Relaxed structures from a DFT study of Gd in place of Hf at the 180° domain wall on (100) in polar orthorhombic (Pca21) HfO2

They can include metastable forms and reference structures, such as a clean host or a free molecule. Learned potentials proposed many of the starting structures, and made any amorphous part.

The defect with the wall at one place (GdHf63O128, charge -1), relaxed in r2SCAN+rVV10:
192
Lattice="5.0433 5.0175 0 -5.0433 5.0175 0 0.0001 -0.3324 41.897" pbc="T T T"
O -1.262 3.9 0.131
O 3.781 3.9 0.13
O -3.822 6.084 0.523
O 1.221 6.085 0.523
Hf -0.198 2.415 1.145
Hf -0.198 7.432 1.145
Hf -2.677 4.728 1.484
Hf 2.366 4.728 1.484
O -1.011 5.818 2.109
O 4.032 5.818 2.109
O 1.09 3.361 2.511
O 1.09 8.379 2.511
O -1.441 3.388 2.734
O -1.441 8.405 2.733
O -3.461 5.737 3.216
O 1.582 5.737 3.216
Hf -0.19 4.742 3.766
Hf -0.19 9.759 3.766
Hf 2.341 2.379 4.098
Hf 2.341 7.397 4.098
O -0.906 1.391 4.662
O -0.906 6.408 4.662
O 1.079 3.743 5.139
O 1.079 8.761 5.139
O -1.44 3.748 5.337
O 3.603 3.748 5.337
O -3.412 6.404 5.845
O 1.631 6.404 5.845
Hf -0.187 2.375 6.387
Hf -0.187 7.392 6.386
Hf -2.705 4.712 6.716
Hf 2.338 4.712 6.716
O -0.885 5.692 7.25
O 4.159 5.692 7.25
O 1.087 3.334 7.761
O 1.086 8.352 7.761
O -1.439 3.335 7.948
O -1.439 8.353 7.948
O -3.412 5.686 8.458
O 1.632 5.686 8.458
Hf -0.181 4.689 9.003
Hf -0.18 9.707 9.003
Hf 2.338 2.358 9.334
Hf 2.338 7.375 9.334
O -0.895 1.356 9.862
O -0.896 6.374 9.862
O 1.079 3.712 10.374
O 1.079 8.729 10.374
O -1.439 3.705 10.573
O 3.605 3.705 10.573
O -3.425 6.361 11.045
O 1.618 6.361 11.045
Hf -0.184 2.321 11.622
Hf -0.184 7.339 11.623
Hf -2.715 4.686 11.953
Hf 2.328 4.686 11.953
O -0.94 5.675 12.499
O 4.103 5.675 12.499
O 1.085 3.309 12.973
O 1.084 8.326 12.973
O -1.435 3.29 13.201
O -1.435 8.308 13.202
O -3.542 5.732 13.597
O 1.501 5.732 13.597
Hf -0.152 4.633 14.24
Hf -0.152 9.651 14.241
Hf 2.33 2.31 14.572
Hf 2.33 7.327 14.572
O -1.317 5.961 15.196
O 3.726 5.961 15.197
O -3.797 3.769 15.579
O 1.246 3.77 15.58
O -1.254 3.502 15.808
O -1.254 8.521 15.808
O 1.304 1.304 16.174
O 1.305 6.322 16.175
Hf -2.334 4.959 16.855
Hf 2.709 4.958 16.856
Hf 0.151 2.633 17.185
Hf 0.151 7.651 17.186
O -1.513 1.549 17.775
O -1.516 6.569 17.772
O -3.614 3.987 18.187
O 1.43 3.986 18.188
O -1.088 3.963 18.408
O 3.955 3.963 18.412
O 0.934 1.596 18.876
O 0.933 6.612 18.873
Hf -2.331 2.593 19.473
Hf 2.713 2.59 19.474
Hf -4.867 4.954 19.806
Hf 0.178 4.95 19.803
O -1.629 5.918 20.321
O 3.409 5.923 20.329
O -3.61 3.565 20.814
O 1.434 3.564 20.819
O -1.081 3.561 21.006
O -1.082 8.589 21.009
O 0.88 0.903 21.52
O 0.889 5.921 21.513
Hf -2.344 4.914 22.091
Hf 2.697 4.914 22.091
Hf 0.172 2.582 22.429
Hf 0.167 7.594 22.425
O -1.641 1.595 22.919
O -1.674 6.639 22.881
O -3.617 3.943 23.443
O 1.427 3.943 23.449
O 3.947 3.937 23.624
O -1.092 3.958 23.604
O 0.862 6.582 24.122
O 0.861 1.581 24.155
Hf -2.356 2.571 24.699
Hf 2.694 2.571 24.701
Hf -4.907 4.897 25.046
Hf 0.177 4.894 25.044
O 3.276 5.827 25.508
O -1.602 5.92 25.455
O -3.672 3.473 26.035
O 1.445 3.509 26.107
O -1.043 3.429 26.169
O -1.097 8.549 26.273
O 0.672 0.86 26.77
O 0.811 5.839 26.826
Hf 2.688 4.882 27.326
Gd -2.355 4.908 27.37
Hf 0.143 2.558 27.661
Hf 0.181 7.577 27.675
O -1.72 1.599 28.169
O -1.585 6.73 28.243
O 1.444 3.897 28.737
O -3.659 3.821 28.837
O 3.949 4.015 28.909
O -1.041 3.82 29
O 0.922 1.507 29.404
O 0.877 6.514 29.457
Hf 2.72 2.556 29.935
Hf -2.36 2.499 29.968
Hf 0.184 4.842 30.305
Hf -4.838 4.855 30.294
O -1.658 5.834 30.829
O 3.41 5.841 30.854
O -3.596 3.472 31.403
O 1.44 3.481 31.374
O -1.071 8.49 31.533
O -1.082 3.481 31.58
O 0.883 0.815 32.079
O 0.886 5.824 32.093
Hf 2.713 4.843 32.567
Hf -2.334 4.85 32.569
Hf 0.19 2.514 32.913
Hf 0.197 7.531 32.913
O -1.631 1.509 33.472
O -1.628 6.536 33.464
O -3.586 3.871 33.997
O 1.457 3.867 33.989
O -1.071 3.867 34.176
O 3.973 3.87 34.16
O 0.892 1.515 34.693
O 0.888 6.536 34.694
Hf -2.325 2.489 35.193
Hf 2.719 2.488 35.189
Hf -4.838 4.822 35.524
Hf 0.204 4.823 35.524
O -1.618 5.816 36.088
O 3.426 5.815 36.09
O -3.584 3.452 36.601
O 1.459 3.451 36.597
O -1.062 3.455 36.794
O -1.062 8.471 36.788
O 0.918 0.785 37.278
O 0.919 5.803 37.279
Hf -2.324 4.823 37.811
Hf 2.72 4.822 37.81
Hf 0.21 2.461 38.143
Hf 0.21 7.479 38.142
O -1.563 1.459 38.723
O -1.563 6.478 38.722
O -3.582 3.811 39.2
O 1.461 3.81 39.2
O -1.071 3.839 39.421
O 3.972 3.839 39.419
O 1.028 1.385 39.831
O 1.027 6.403 39.831
Hf -2.346 2.468 40.426
Hf 2.697 2.468 40.426
Hf -4.826 4.782 40.763
Hf 0.218 4.783 40.763
O -1.205 1.111 41.416
O -1.205 6.128 41.416
O 1.277 3.298 41.801
O 1.277 8.316 41.802

The defect with the wall at one place (GdHf63O128, charge -1), relaxed in r2SCAN+rVV10:
192
Lattice="5.0433 5.0175 0 -5.0433 5.0175 0 0.0001 -0.3324 41.897" pbc="T T T"
O -1.286 3.884 0.093
O 3.757 3.883 0.094
O -3.845 6.082 0.46
O 1.199 6.081 0.459
Hf -0.206 2.427 1.137
Hf -0.205 7.444 1.136
Hf -2.691 4.753 1.465
Hf 2.351 4.751 1.467
O -1.027 5.838 2.06
O 4.015 5.837 2.058
O 1.072 3.4 2.472
O 1.072 8.419 2.466
O -1.453 3.423 2.694
O -1.453 8.44 2.698
O -3.475 5.792 3.16
O 1.566 5.791 3.158
Hf -0.211 4.795 3.754
Hf 4.833 4.796 3.753
Hf 2.323 2.433 4.088
Hf 2.324 7.45 4.083
O -0.91 1.466 4.611
O -0.914 6.479 4.613
O 1.067 3.821 5.104
O 1.068 8.836 5.088
O -1.46 3.826 5.29
O 3.583 3.822 5.297
O -3.431 6.484 5.806
O 1.615 6.475 5.797
Hf -0.201 2.475 6.37
Hf -0.194 7.493 6.369
Hf -2.71 4.809 6.708
Hf 2.33 4.801 6.711
O -0.892 5.797 7.21
O 4.148 5.789 7.195
O 1.072 3.435 7.742
O 1.083 8.461 7.696
O -1.448 3.433 7.883
O -1.441 8.46 7.911
O -3.392 5.798 8.448
O 1.627 5.805 8.423
Hf -0.208 4.817 8.988
Hf 4.858 4.804 8.977
Hf 2.322 2.515 9.346
Hf 2.358 7.476 9.314
O -0.883 1.455 9.827
O -0.926 6.483 9.882
O 1.04 8.797 10.279
O -1.385 3.78 10.446
O 1.095 3.973 10.369
O 3.599 3.856 10.545
O 1.581 1.67 11.036
O 1.715 6.575 11.112
Hf -0.184 2.52 11.607
Hf -0.145 7.537 11.621
Gd -2.689 4.869 11.911
Hf 2.355 4.842 11.957
O -0.814 0.78 12.456
O -0.677 5.839 12.515
O 1.095 3.492 13.007
O 1.041 8.407 13.113
O -1.373 3.43 13.244
O -1.448 8.485 13.174
O 1.764 5.787 13.776
O -3.442 5.879 13.831
Hf -0.14 4.857 14.234
Hf 4.865 4.854 14.239
Hf 2.349 2.532 14.582
Hf 2.354 7.55 14.583
O -0.859 6.562 15.125
O -0.86 1.528 15.156
O -3.954 3.918 15.682
O 1.094 3.898 15.66
O -1.43 3.906 15.83
O 3.612 3.905 15.826
O 1.68 1.585 16.41
O 1.649 6.577 16.373
Hf -0.17 2.537 16.853
Hf -0.174 7.56 16.85
Hf -2.697 4.874 17.192
Hf 2.349 4.874 17.192
O -0.863 5.866 17.747
O -0.871 0.849 17.754
O 1.083 3.527 18.279
O 1.082 8.534 18.283
O -1.434 3.515 18.445
O 3.609 3.514 18.442
O -3.385 5.864 18.991
O 1.661 5.869 18.983
Hf -0.178 4.901 19.468
Hf 4.864 4.898 19.472
Hf -2.704 2.564 19.808
Hf 2.338 2.562 19.806
O -0.87 1.582 20.364
O -0.871 6.602 20.362
O -3.959 3.94 20.889
O 1.084 3.94 20.886
O -1.439 3.944 21.059
O 3.604 3.943 21.058
O 1.643 1.598 21.589
O 1.641 6.614 21.587
Hf -0.18 2.583 22.087
Hf -0.18 7.6 22.087
Hf -2.709 4.912 22.421
Hf 2.334 4.911 22.421
O -0.896 0.901 22.982
O -0.895 5.919 22.982
O 1.073 3.564 23.493
O 1.073 8.58 23.494
O -1.443 3.565 23.687
O 3.6 3.565 23.686
O -3.424 5.923 24.172
O 1.62 5.923 24.171
Hf -0.188 4.953 24.707
Hf 4.855 4.953 24.707
Hf -2.722 2.59 25.039
Hf 2.321 2.59 25.039
O -0.944 1.596 25.624
O -0.944 6.614 25.624
O -3.965 3.964 26.09
O 1.078 3.964 26.09
O -1.441 3.985 26.315
O 3.603 3.985 26.315
O 1.502 1.549 26.723
O 1.502 6.566 26.723
Hf -0.161 2.635 27.326
Hf -0.161 7.653 27.326
Hf -2.72 4.961 27.656
Hf 2.324 4.961 27.656
O -1.317 1.308 28.324
O -1.317 6.325 28.324
O 1.241 3.505 28.692
O 1.241 8.522 28.692
O -1.259 3.771 28.924
O 3.784 3.771 28.924
O -3.739 5.964 29.299
O 1.305 5.964 29.299
Hf -2.343 2.314 29.941
Hf -2.343 7.331 29.941
Hf -4.903 4.638 30.271
Hf 0.141 4.638 30.271
O -1.513 5.735 30.902
O 3.53 5.735 30.902
O 1.422 3.293 31.298
O 1.422 8.31 31.298
O -1.098 3.315 31.531
O -1.098 8.332 31.531
O -4.112 5.681 31.994
O 0.931 5.681 31.994
Hf -2.341 4.69 32.56
Hf 2.703 4.69 32.56
Hf 0.171 2.322 32.889
Hf 0.172 7.34 32.889
O -1.626 6.362 33.457
O 3.417 6.362 33.457
O -3.619 3.708 33.924
O 1.424 3.708 33.924
O -1.094 3.711 34.134
O 3.95 3.711 34.134
O 0.893 1.354 34.628
O 0.893 6.371 34.628
Hf -2.352 2.364 35.182
Hf -2.352 7.381 35.182
Hf -4.874 4.693 35.507
Hf 0.169 4.693 35.507
O -1.63 5.701 36.051
O 3.413 5.701 36.051
O -3.617 3.344 36.547
O 1.426 3.344 36.547
O -1.099 3.349 36.757
O -1.099 8.367 36.757
O 0.894 0.695 37.222
O 0.894 5.712 37.222
Hf -2.353 4.733 37.8
Hf 2.691 4.733 37.8
Hf 0.178 2.365 38.129
Hf 0.178 7.383 38.129
O -1.594 1.376 38.684
O -1.595 6.394 38.684
O -3.624 3.742 39.15
O 1.42 3.742 39.151
O -1.104 3.763 39.383
O 3.94 3.762 39.384
O 1.006 1.319 39.777
O 1.005 6.337 39.777
Hf -2.387 2.42 40.417
Hf 2.657 2.419 40.418
Hf -4.87 4.743 40.748
Hf 0.174 4.743 40.748
O -1.221 1.093 41.379
O -1.222 6.11 41.379
O 1.257 3.284 41.759
O 1.257 8.302 41.757

The defect with the wall at one place (GdHf63O128, charge -1), relaxed in r2SCAN+rVV10:
192
Lattice="5.0433 5.0175 0 -5.0433 5.0175 0 0.0001 -0.3324 41.897" pbc="T T T"
O -1.264 3.902 0.117
O 3.779 3.902 0.117
O -3.825 6.087 0.507
O 1.218 6.087 0.507
Hf -0.202 2.417 1.142
Hf -0.202 7.434 1.142
Hf -2.682 4.731 1.481
Hf 2.361 4.731 1.481
O -1.015 5.818 2.092
O 4.028 5.818 2.092
O 1.085 3.362 2.498
O 1.085 8.38 2.498
O -1.446 3.39 2.72
O -1.446 8.407 2.72
O -3.466 5.74 3.199
O 1.577 5.74 3.199
Hf -0.195 4.742 3.764
Hf -0.195 9.759 3.764
Hf 2.337 2.38 4.095
Hf 2.336 7.398 4.095
O -0.909 1.394 4.645
O -0.909 6.412 4.645
O 1.075 3.746 5.126
O 1.075 8.764 5.126
O -1.446 3.748 5.323
O 3.598 3.749 5.323
O -3.417 6.404 5.829
O 1.626 6.404 5.829
Hf -0.192 2.377 6.383
Hf -0.192 7.395 6.383
Hf -2.709 4.714 6.713
Hf 2.334 4.714 6.713
O -0.888 5.693 7.233
O 4.155 5.693 7.233
O 1.082 3.335 7.749
O 1.082 8.352 7.748
O -1.444 3.338 7.934
O -1.443 8.356 7.934
O -3.416 5.689 8.442
O 1.627 5.689 8.442
Hf -0.186 4.69 9
Hf -0.185 9.708 8.999
Hf 2.334 2.359 9.331
Hf 2.334 7.376 9.33
O -0.898 1.36 9.845
O -0.898 6.378 9.845
O 1.075 3.716 10.362
O 1.075 8.733 10.36
O -1.443 3.706 10.558
O 3.601 3.706 10.56
O -3.43 6.363 11.028
O 1.615 6.363 11.029
Hf -0.189 2.324 11.618
Hf -0.188 7.341 11.62
Hf -2.72 4.69 11.949
Hf 2.324 4.689 11.951
O -0.943 5.675 12.481
O 4.099 5.677 12.483
O 1.08 3.309 12.963
O 1.079 8.329 12.959
O -1.44 3.293 13.186
O -1.44 8.311 13.19
O -3.547 5.737 13.578
O 1.492 5.736 13.578
Hf -0.156 4.633 14.236
Hf -0.155 9.656 14.24
Hf 2.324 2.312 14.57
Hf 2.324 7.329 14.565
O -1.327 5.959 15.175
O 3.711 5.959 15.18
O -3.803 3.768 15.564
O 1.241 3.773 15.572
O -1.259 3.5 15.793
O -1.259 8.529 15.795
O 1.278 1.298 16.149
O 1.296 6.319 16.153
Hf -2.346 4.957 16.849
Hf 2.698 4.96 16.853
Hf 0.146 2.632 17.185
Hf 0.141 7.641 17.18
O -1.552 6.593 17.724
O -1.514 1.548 17.765
O -3.624 3.982 18.172
O 1.425 3.979 18.182
O -1.094 3.985 18.384
O 3.945 3.957 18.407
O 0.921 6.589 18.841
O 0.927 1.59 18.875
Hf -2.348 2.599 19.461
Hf 2.706 2.596 19.466
Hf 0.182 4.941 19.805
Hf -4.91 4.951 19.803
O 3.297 5.876 20.3
O -1.561 5.979 20.262
O -3.674 3.518 20.776
O -1.04 3.469 20.94
O 1.449 3.554 20.853
O -1.093 8.596 21.051
O 0.695 0.915 21.515
O 0.835 5.887 21.58
Gd -2.357 4.941 22.137
Hf 2.691 4.918 22.096
Hf 0.144 2.597 22.425
Hf 0.178 7.61 22.435
O -1.702 1.629 22.944
O -1.574 6.756 23.018
O 1.442 3.925 23.498
O -3.664 3.849 23.598
O 3.945 4.047 23.682
O -1.043 3.857 23.768
O 0.928 1.535 24.165
O 0.887 6.541 24.22
Hf -2.358 2.532 24.734
Hf 2.719 2.588 24.702
Hf -4.839 4.889 25.061
Hf 0.182 4.878 25.072
O -1.656 5.869 25.599
O 3.412 5.876 25.623
O 1.439 3.517 26.14
O -3.597 3.508 26.169
O -1.084 3.514 26.345
O -1.072 8.524 26.299
O 0.881 0.851 26.848
O 0.884 5.86 26.862
Hf -2.335 4.884 27.337
Hf 2.712 4.877 27.334
Hf 0.187 2.55 27.681
Hf 0.194 7.567 27.681
O -1.638 1.548 28.236
O -1.635 6.575 28.227
O -3.589 3.906 28.767
O 1.455 3.902 28.759
O -1.072 3.905 28.936
O 3.972 3.908 28.92
O 0.88 1.553 29.468
O 0.876 6.573 29.47
Hf -2.328 2.523 29.957
Hf 2.716 2.523 29.953
Hf -4.846 4.858 30.294
Hf 0.197 4.859 30.294
O -1.64 5.838 30.842
O 3.404 5.836 30.843
O -3.591 3.481 31.374
O 1.453 3.482 31.37
O -1.067 3.479 31.54
O -1.067 8.495 31.534
O 0.886 0.806 32.076
O 0.886 5.823 32.078
Hf -2.328 4.842 32.571
Hf 2.716 4.841 32.57
Hf 0.196 2.51 32.909
Hf 0.197 7.528 32.909
O -1.629 1.517 33.453
O -1.629 6.535 33.453
O -3.587 3.867 33.981
O 1.457 3.866 33.98
O -1.07 3.867 34.153
O 3.973 3.868 34.152
O 0.891 1.514 34.678
O 0.891 6.532 34.678
Hf -2.324 2.488 35.19
Hf 2.719 2.488 35.189
Hf -4.84 4.822 35.521
Hf 0.203 4.822 35.521
O -1.62 5.812 36.072
O 3.423 5.812 36.072
O -3.586 3.45 36.586
O 1.457 3.45 36.586
O -1.063 3.454 36.777
O -1.063 8.472 36.777
O 0.917 0.787 37.262
O 0.917 5.804 37.263
Hf -2.326 4.821 37.808
Hf 2.718 4.821 37.808
Hf 0.207 2.46 38.14
Hf 0.207 7.477 38.14
O -1.567 1.462 38.705
O -1.567 6.48 38.705
O -3.586 3.812 39.187
O 1.457 3.812 39.186
O -1.074 3.839 39.407
O 3.969 3.839 39.407
O 1.025 1.385 39.815
O 1.025 6.402 39.815
Hf -2.35 2.47 40.422
Hf 2.693 2.47 40.422
Hf -4.83 4.784 40.761
Hf 0.213 4.784 40.761
O -1.207 1.114 41.399
O -1.207 6.131 41.399
O 1.275 3.299 41.788
O 1.275 8.317 41.788

The defect with the wall at one place (GdHf63O128, charge -1), relaxed in r2SCAN+rVV10:
192
Lattice="5.0433 5.0175 0 -5.0433 5.0175 0 0.0001 -0.3324 41.897" pbc="T T T"
O -1.27 3.898 0.118
O 3.773 3.898 0.118
O -3.832 6.091 0.494
O 1.211 6.091 0.494
Hf -0.19 2.438 1.144
Hf -0.19 7.456 1.144
Hf -2.674 4.761 1.475
Hf 2.369 4.761 1.475
O -1.016 5.855 2.091
O 4.027 5.855 2.091
O 1.085 3.416 2.497
O 1.085 8.433 2.496
O -1.439 3.436 2.723
O -1.439 8.453 2.723
O -3.462 5.803 3.192
O 1.581 5.803 3.192
Hf -0.198 4.813 3.762
Hf 4.846 4.813 3.762
Hf 2.334 2.448 4.094
Hf 2.334 7.466 4.093
O -0.904 1.476 4.643
O -0.904 6.493 4.643
O 1.077 3.835 5.125
O 1.077 8.852 5.125
O -1.45 3.839 5.32
O 3.594 3.839 5.32
O -3.421 6.501 5.831
O 1.622 6.501 5.831
Hf -0.191 2.489 6.381
Hf -0.191 7.506 6.38
Hf -2.708 4.817 6.713
Hf 2.335 4.817 6.713
O -0.891 5.808 7.227
O 4.152 5.809 7.227
O 1.075 3.46 7.752
O 1.075 8.478 7.751
O -1.445 3.462 7.928
O -1.445 8.48 7.929
O -3.407 5.82 8.447
O 1.637 5.819 8.447
Hf -0.193 4.842 8.994
Hf 4.85 4.842 8.994
Hf 2.33 2.501 9.331
Hf 2.33 7.518 9.331
O -0.885 1.528 9.835
O -0.885 6.546 9.833
O -3.969 3.885 10.362
O 1.075 3.886 10.364
O -1.45 3.88 10.538
O 3.594 3.879 10.541
O 1.625 1.533 11.054
O 1.626 6.55 11.054
Hf -0.191 2.531 11.613
Hf -0.191 7.548 11.614
Hf -2.716 4.859 11.944
Hf 2.328 4.857 11.946
O -0.901 5.855 12.445
O -0.901 0.84 12.451
O 1.068 3.499 12.977
O 1.066 8.522 12.97
O -1.451 3.512 13.162
O 3.591 3.515 13.17
O -3.431 5.873 13.64
O 1.606 5.872 13.636
Hf -0.198 4.895 14.228
Hf 4.847 4.899 14.236
Hf 2.317 2.53 14.571
Hf 2.314 7.548 14.559
O -0.955 1.549 15.089
O -0.943 6.568 15.075
O -3.972 3.907 15.565
O 1.071 3.916 15.579
O -1.454 3.934 15.787
O 3.595 3.928 15.803
O 1.464 1.48 16.189
O 1.501 6.501 16.188
Hf -0.175 2.6 16.844
Hf -0.153 7.599 16.848
Hf -2.734 4.911 17.182
Hf 2.316 4.905 17.192
O -1.362 6.302 17.744
O -1.317 1.254 17.802
O 1.236 3.428 18.187
O 1.233 8.462 18.171
O -1.267 3.739 18.393
O 3.779 3.713 18.412
O -3.721 5.889 18.814
O 1.268 5.91 18.752
Hf -2.353 2.264 19.455
Hf -2.328 7.278 19.467
Hf 0.163 4.56 19.805
Hf 0.106 9.6 19.803
O -1.405 5.748 20.326
O 3.401 5.606 20.354
O 1.467 3.224 20.836
O 1.371 8.19 20.761
O -1.035 3.151 20.94
O -1.084 8.29 21.077
O 0.749 0.627 21.471
O 0.897 5.573 21.56
Gd -2.349 4.644 22.117
Hf 2.711 4.628 22.099
Hf 0.161 2.277 22.425
Hf 0.189 7.274 22.429
O 3.377 6.343 22.967
O -1.55 6.436 23.047
O 1.447 3.627 23.486
O -3.664 3.557 23.576
O 3.95 3.75 23.694
O -1.034 3.577 23.761
O 0.95 1.244 24.153
O 0.92 6.25 24.209
Hf -2.35 2.272 24.733
Hf -2.317 7.34 24.704
Hf -4.836 4.614 25.055
Hf 0.184 4.607 25.066
O -1.635 5.619 25.609
O 3.432 5.626 25.626
O 1.446 3.272 26.136
O 1.454 8.282 26.162
O -1.081 3.269 26.346
O -1.07 8.278 26.305
O -4.156 5.633 26.841
O 0.89 5.626 26.856
Hf -2.327 4.659 27.337
Hf 2.719 4.653 27.333
Hf 0.194 2.316 27.679
Hf 0.2 7.333 27.68
O 3.406 6.349 28.239
O -1.635 6.357 28.233
O -3.591 3.697 28.762
O 1.453 3.693 28.755
O -1.068 3.697 28.934
O -1.067 8.717 28.92
O 0.887 1.351 29.467
O 0.884 6.371 29.47
Hf -2.329 2.336 29.955
Hf -2.329 7.354 29.952
Hf -4.849 4.664 30.292
Hf 0.194 4.665 30.292
O -1.633 5.66 30.841
O 3.411 5.659 30.843
O 1.455 3.312 31.37
O 1.455 8.329 31.373
O -1.071 3.309 31.541
O -1.071 8.325 31.536
O 0.882 0.645 32.074
O 0.882 5.662 32.075
Hf -2.327 4.693 32.57
Hf 2.716 4.693 32.569
Hf 0.197 2.354 32.908
Hf 0.197 7.372 32.908
O -1.636 1.376 33.455
O -1.637 6.395 33.454
O -3.594 3.734 33.978
O 1.45 3.733 33.977
O -1.071 3.735 34.152
O 3.973 3.735 34.15
O 0.892 1.388 34.678
O 0.892 6.406 34.678
Hf -2.331 2.377 35.188
Hf -2.331 7.395 35.188
Hf -4.848 4.706 35.521
Hf 0.196 4.706 35.521
O -1.619 5.711 36.072
O 3.424 5.711 36.072
O -3.589 3.356 36.585
O 1.454 3.356 36.585
O -1.073 3.36 36.778
O -1.073 8.377 36.778
O 0.907 0.701 37.262
O 0.908 5.718 37.262
Hf -2.33 4.746 37.807
Hf 2.714 4.746 37.807
Hf 0.202 2.382 38.139
Hf 0.202 7.4 38.139
O -1.577 1.392 38.712
O -1.577 6.41 38.712
O -3.6 3.759 39.181
O 1.444 3.759 39.181
O -1.081 3.779 39.407
O 3.963 3.779 39.407
O 1.02 1.341 39.814
O 1.02 6.358 39.814
Hf -2.364 2.433 40.425
Hf 2.679 2.433 40.426
Hf -4.849 4.756 40.757
Hf 0.195 4.756 40.757
O -1.207 1.103 41.41
O -1.207 6.12 41.41
O 1.274 3.297 41.786
O 1.274 8.314 41.786

The defect with the wall at one place (GdHf63O128, charge -1), relaxed in r2SCAN+rVV10:
192
Lattice="5.0433 5.0175 0 -5.0433 5.0175 0 0.0001 -0.3324 41.897" pbc="T T T"
O -1.27 3.898 0.116
O 3.774 3.898 0.116
O -3.831 6.084 0.505
O 1.212 6.084 0.505
Hf -0.207 2.416 1.142
Hf -0.207 7.433 1.142
Hf -2.686 4.73 1.48
Hf 2.357 4.73 1.48
O -1.02 5.817 2.091
O 4.024 5.817 2.091
O 1.079 3.364 2.498
O 1.079 8.381 2.498
O -1.451 3.389 2.719
O -1.451 8.407 2.719
O -3.47 5.741 3.2
O 1.573 5.741 3.2
Hf -0.201 4.745 3.763
Hf -0.201 9.762 3.763
Hf 2.331 2.383 4.096
Hf 2.331 7.401 4.096
O -0.912 1.4 4.643
O -0.912 6.418 4.643
O 1.068 3.751 5.128
O 1.068 8.769 5.128
O -1.453 3.756 5.32
O 3.59 3.755 5.32
O -3.419 6.412 5.833
O 1.624 6.412 5.833
Hf -0.198 2.385 6.382
Hf -0.198 7.403 6.382
Hf -2.715 4.719 6.714
Hf 2.328 4.719 6.714
O -0.888 5.695 7.228
O 4.155 5.695 7.228
O 1.074 3.342 7.753
O 1.074 8.36 7.752
O -1.452 3.343 7.926
O -1.452 8.361 7.926
O -3.411 5.693 8.452
O 1.633 5.693 8.452
Hf -0.193 4.702 8.995
Hf -0.193 9.719 8.995
Hf 2.331 2.37 9.333
Hf 2.331 7.387 9.333
O -0.885 1.386 9.831
O -0.884 6.404 9.83
O 1.071 3.734 10.369
O 1.071 8.752 10.367
O -1.449 3.73 10.535
O 3.594 3.729 10.537
O -3.404 6.394 11.061
O 1.639 6.393 11.061
Hf -0.194 2.356 11.611
Hf -0.194 7.373 11.61
Hf -2.715 4.693 11.948
Hf 2.329 4.692 11.949
O -0.883 5.666 12.44
O 4.16 5.666 12.442
O 1.074 3.308 12.979
O 1.073 8.327 12.974
O -1.45 3.316 13.146
O -1.45 8.337 13.153
O -3.414 5.665 13.666
O 1.628 5.664 13.665
Hf -0.192 4.669 14.229
Hf -0.19 9.686 14.231
Hf 2.329 2.342 14.566
Hf 2.327 7.356 14.559
O -0.9 1.342 15.062
O -0.896 6.366 15.055
O 1.072 3.708 15.592
O 1.07 8.715 15.579
O -1.448 3.689 15.764
O 3.595 3.687 15.789
O -3.439 6.348 16.248
O 1.619 6.349 16.253
Hf -0.197 2.316 16.843
Hf -0.19 7.321 16.856
Hf -2.727 4.67 17.17
Hf 2.323 4.677 17.194
O -0.946 5.648 17.68
O 4.1 5.673 17.713
O 1.075 3.284 18.195
O 1.07 8.317 18.174
O -1.462 3.274 18.392
O -1.44 8.317 18.428
O -3.521 5.706 18.8
O 1.468 5.727 18.798
Hf -0.178 4.613 19.467
Hf -0.14 9.652 19.482
Hf 2.324 2.313 19.798
Hf 2.318 7.299 19.79
O 3.637 5.868 20.408
O -1.265 6.013 20.367
O 1.266 3.819 20.814
O 1.176 8.698 20.775
O -1.207 3.399 20.965
O -1.275 8.485 21.095
O 1.149 1.335 21.261
O 1.32 6.311 21.452
Gd -2.402 4.942 22.131
Hf 2.688 4.921 22.102
Hf 0.125 2.612 22.393
Hf 0.142 7.604 22.422
O -1.503 1.515 23.036
O -1.434 6.604 23.129
O 1.432 3.881 23.449
O -3.676 3.8 23.569
O 3.929 3.987 23.706
O -1.058 3.85 23.773
O 1.011 1.451 24.08
O 0.999 6.455 24.16
Hf -2.334 2.499 24.724
Hf 2.721 2.544 24.698
Hf -4.838 4.871 25.048
Hf 0.177 4.876 25.058
O -1.615 5.87 25.645
O 3.458 5.871 25.653
O -3.596 3.492 26.143
O 1.434 3.503 26.107
O -1.083 3.495 26.349
O -1.072 8.504 26.307
O 0.908 0.846 26.818
O 0.906 5.852 26.842
Hf -2.33 4.859 27.339
Hf 2.715 4.855 27.33
Hf 0.185 2.524 27.671
Hf 0.192 7.543 27.673
O -1.625 1.519 28.243
O -1.622 6.544 28.24
O 1.45 3.875 28.744
O -3.594 3.88 28.756
O -1.075 3.881 28.937
O 3.969 3.885 28.923
O 0.887 1.524 29.456
O 0.885 6.545 29.462
Hf 2.715 2.501 29.95
Hf -2.329 2.501 29.955
Hf -4.849 4.838 30.291
Hf 0.194 4.839 30.29
O -1.637 5.82 30.844
O 3.407 5.819 30.845
O -3.594 3.465 31.368
O 1.449 3.465 31.363
O -1.071 3.461 31.54
O -1.071 8.477 31.534
O 0.886 0.791 32.071
O 0.886 5.808 32.073
Hf -2.33 4.825 32.569
Hf 2.713 4.825 32.568
Hf 0.193 2.492 32.906
Hf 0.193 7.51 32.906
O -1.631 1.5 33.453
O -1.632 6.518 33.453
O 1.452 3.85 33.976
O -3.591 3.851 33.977
O -1.074 3.852 34.153
O 3.97 3.852 34.151
O 0.889 1.498 34.676
O 0.889 6.516 34.676
Hf -2.328 2.475 35.188
Hf 2.715 2.475 35.188
Hf -4.844 4.808 35.52
Hf 0.199 4.809 35.52
O -1.623 5.8 36.072
O 3.42 5.8 36.072
O -3.59 3.439 36.584
O 1.453 3.439 36.584
O -1.068 3.442 36.776
O -1.068 8.46 36.776
O 0.913 0.776 37.261
O 0.913 5.793 37.261
Hf -2.33 4.811 37.807
Hf 2.713 4.811 37.806
Hf 0.202 2.449 38.139
Hf 0.202 7.467 38.139
O -1.572 1.453 38.705
O -1.572 6.47 38.705
O -3.592 3.804 39.185
O 1.452 3.804 39.185
O -1.079 3.83 39.406
O 3.964 3.83 39.406
O 1.02 1.377 39.814
O 1.02 6.395 39.814
Hf -2.356 2.464 40.422
Hf 2.687 2.464 40.422
Hf -4.836 4.778 40.76
Hf 0.207 4.778 40.76
O -1.212 1.11 41.399
O -1.212 6.127 41.399
O 1.27 3.296 41.788
O 1.27 8.313 41.788
